Relaxed structures: HgBi2

In HgBi2, every Hg atom was replaced by Zn, Ag or Cd. Each began in the structure of HgBi2, and the atoms and the lattice relaxed within its symmetry.

HgBi2 (P-3m1), relaxed in PBEsol (VASP):
{"group": "P-3m1", "cell": {"a": 4.499, "c": 5.301}, "sites": [["Bi", "2d", "1/3", "2/3", 0.3359], ["Hg", "1a", 0, 0, 0]]}

HgBi2 (P-3m1), relaxed in PBEsol+D3 (GPAW):
{"group": "P-3m1", "cell": {"a": 4.489, "c": 5.123}, "sites": [["Bi", "2d", "1/3", "2/3", 0.3332], ["Hg", "1a", 0, 0, 0]]}

HgBi2 (P-3m1), relaxed in r2SCAN (VASP) (doubtful: it relaxed to a cell whose proportions differ from the given one's by over 8%):
{"group": "P-3m1", "cell": {"a": 4.506, "c": 5.836}, "sites": [["Bi", "2d", "1/3", "2/3", 0.357], ["Hg", "1a", 0, 0, 0]]}

HgBi2 (P-3m1), relaxed in mBEEF (VASP):
{"group": "P-3m1", "cell": {"a": 4.472, "c": 5.681}, "sites": [["Bi", "2d", "1/3", "2/3", 0.3521], ["Hg", "1a", 0, 0, 0]]}

HgBi2 (P-3m1), relaxed in vdW-DF2 (SIESTA):
{"group": "P-3m1", "cell": {"a": 4.697, "c": 5.975}, "sites": [["Bi", "2d", "1/3", "2/3", 0.3556], ["Hg", "1a", 0, 0, 0]]}

ZnBi2 (P-3m1), unstable to distortion according to a learned potential, relaxed in PBEsol+D3 (GPAW):
{"group": "P-3m1", "cell": {"a": 4.287, "c": 4.892}, "sites": [["Bi", "2d", "1/3", "2/3", 0.2919], ["Zn", "1a", 0, 0, 0]]}

ZnBi2 (P-3m1), unstable to distortion according to a learned potential, relaxed in mBEEF (VASP):
{"group": "P-3m1", "cell": {"a": 4.354, "c": 4.97}, "sites": [["Bi", "2d", "1/3", "2/3", 0.2935], ["Zn", "1a", 0, 0, 0]]}

ZnBi2 (P-3m1), unstable to distortion according to a learned potential, relaxed in HSE06 (VASP):
{"group": "P-3m1", "cell": {"a": 4.372, "c": 5.009}, "sites": [["Bi", "2d", "1/3", "2/3", 0.2987], ["Zn", "1a", 0, 0, 0]]}

ZnBi2 (P-3m1), unstable to distortion according to a learned potential, relaxed in vdW-DF2 (SIESTA):
{"group": "P-3m1", "cell": {"a": 4.651, "c": 5.439}, "sites": [["Bi", "2d", "1/3", "2/3", 0.331], ["Zn", "1a", 0, 0, 0]]}

AgBi2 (P-3m1), unstable to distortion according to a learned potential, relaxed in PBEsol+D3 (GPAW):
{"group": "P-3m1", "cell": {"a": 4.34, "c": 4.888}, "sites": [["Ag", "1a", 0, 0, 0], ["Bi", "2d", "1/3", "2/3", 0.2873]]}

AgBi2 (P-3m1), unstable to distortion according to a learned potential, relaxed in mBEEF (VASP):
{"group": "P-3m1", "cell": {"a": 4.326, "c": 5.13}, "sites": [["Ag", "1a", 0, 0, 0], ["Bi", "2d", "1/3", "2/3", 0.2987]]}

AgBi2 (P-3m1), unstable to distortion according to a learned potential, relaxed in HSE06 (VASP):
{"group": "P-3m1", "cell": {"a": 4.392, "c": 5.12}, "sites": [["Ag", "1a", 0, 0, 0], ["Bi", "2d", "1/3", "2/3", 0.3148]]}

AgBi2 (P-3m1), unstable to distortion according to a learned potential, relaxed in vdW-DF2 (SIESTA):
{"group": "P-3m1", "cell": {"a": 4.641, "c": 5.327}, "sites": [["Ag", "1a", 0, 0, 0], ["Bi", "2d", "1/3", "2/3", 0.3176]]}

CdBi2 (P-3m1), unstable to distortion according to a learned potential, relaxed in PBEsol+D3 (GPAW):
{"group": "P-3m1", "cell": {"a": 4.444, "c": 5.088}, "sites": [["Bi", "2d", "1/3", "2/3", 0.3191], ["Cd", "1a", 0, 0, 0]]}

CdBi2 (P-3m1), unstable to distortion according to a learned potential, relaxed in r2SCAN (VASP):
{"group": "P-3m1", "cell": {"a": 4.478, "c": 5.419}, "sites": [["Bi", "2d", "1/3", "2/3", 0.3288], ["Cd", "1a", 0, 0, 0]]}

CdBi2 (P-3m1), unstable to distortion according to a learned potential, relaxed in mBEEF (VASP):
{"group": "P-3m1", "cell": {"a": 4.444, "c": 5.4}, "sites": [["Bi", "2d", "1/3", "2/3", 0.3292], ["Cd", "1a", 0, 0, 0]]}

CdBi2 (P-3m1), unstable to distortion according to a learned potential, relaxed in HSE06 (VASP):
{"group": "P-3m1", "cell": {"a": 4.456, "c": 5.468}, "sites": [["Bi", "2d", "1/3", "2/3", 0.3335], ["Cd", "1a", 0, 0, 0]]}

CdBi2 (P-3m1), unstable to distortion according to a learned potential, relaxed in vdW-DF2 (SIESTA):
{"group": "P-3m1", "cell": {"a": 4.735, "c": 5.765}, "sites": [["Bi", "2d", "1/3", "2/3", 0.3474], ["Cd", "1a", 0, 0, 0]]}

AgBi2 (P-3m1), held on the lattice of HgBi2, relaxed in PBEsol (VASP):
{"group": "P-3m1", "cell": {"a": 4.499, "c": 5.302}, "sites": [["Ag", "1a", 0, 0, 0], ["Bi", "2d", "1/3", "2/3", 0.2518]]}

AgBi2 (P-3m1), held on the lattice of HgBi2, relaxed in PBEsol+D3 (GPAW):
{"group": "P-3m1", "cell": {"a": 4.478, "c": 5.14}, "sites": [["Ag", "1a", 0, 0, 0], ["Bi", "2d", "1/3", "2/3", 0.2784]]}

AgBi2 (P-3m1), held on the lattice of HgBi2, relaxed in mBEEF (VASP):
{"group": "P-3m1", "cell": {"a": 4.473, "c": 5.682}, "sites": [["Ag", "1a", 0, 0, 0], ["Bi", "2d", "1/3", "2/3", 0.2214]]}

AgBi2 (P-3m1), held on the lattice of HgBi2, relaxed in HSE06 (VASP) (doubtful: it relaxed to a cell whose proportions differ from the given one's by over 8%):
{"group": "P-3m1", "cell": {"a": 4.506, "c": 5.873}, "sites": [["Ag", "1a", 0, 0, 0], ["Bi", "2d", "1/3", "2/3", 0.2096]]}

AgBi2 (P-3m1), held on the lattice of HgBi2, relaxed in vdW-DF2 (SIESTA) (doubtful: it relaxed to a cell whose proportions differ from the given one's by over 8%):
{"group": "P-3m1", "cell": {"a": 4.696, "c": 5.979}, "sites": [["Ag", "1a", 0, 0, 0], ["Bi", "2d", "1/3", "2/3", 0.2374]]}
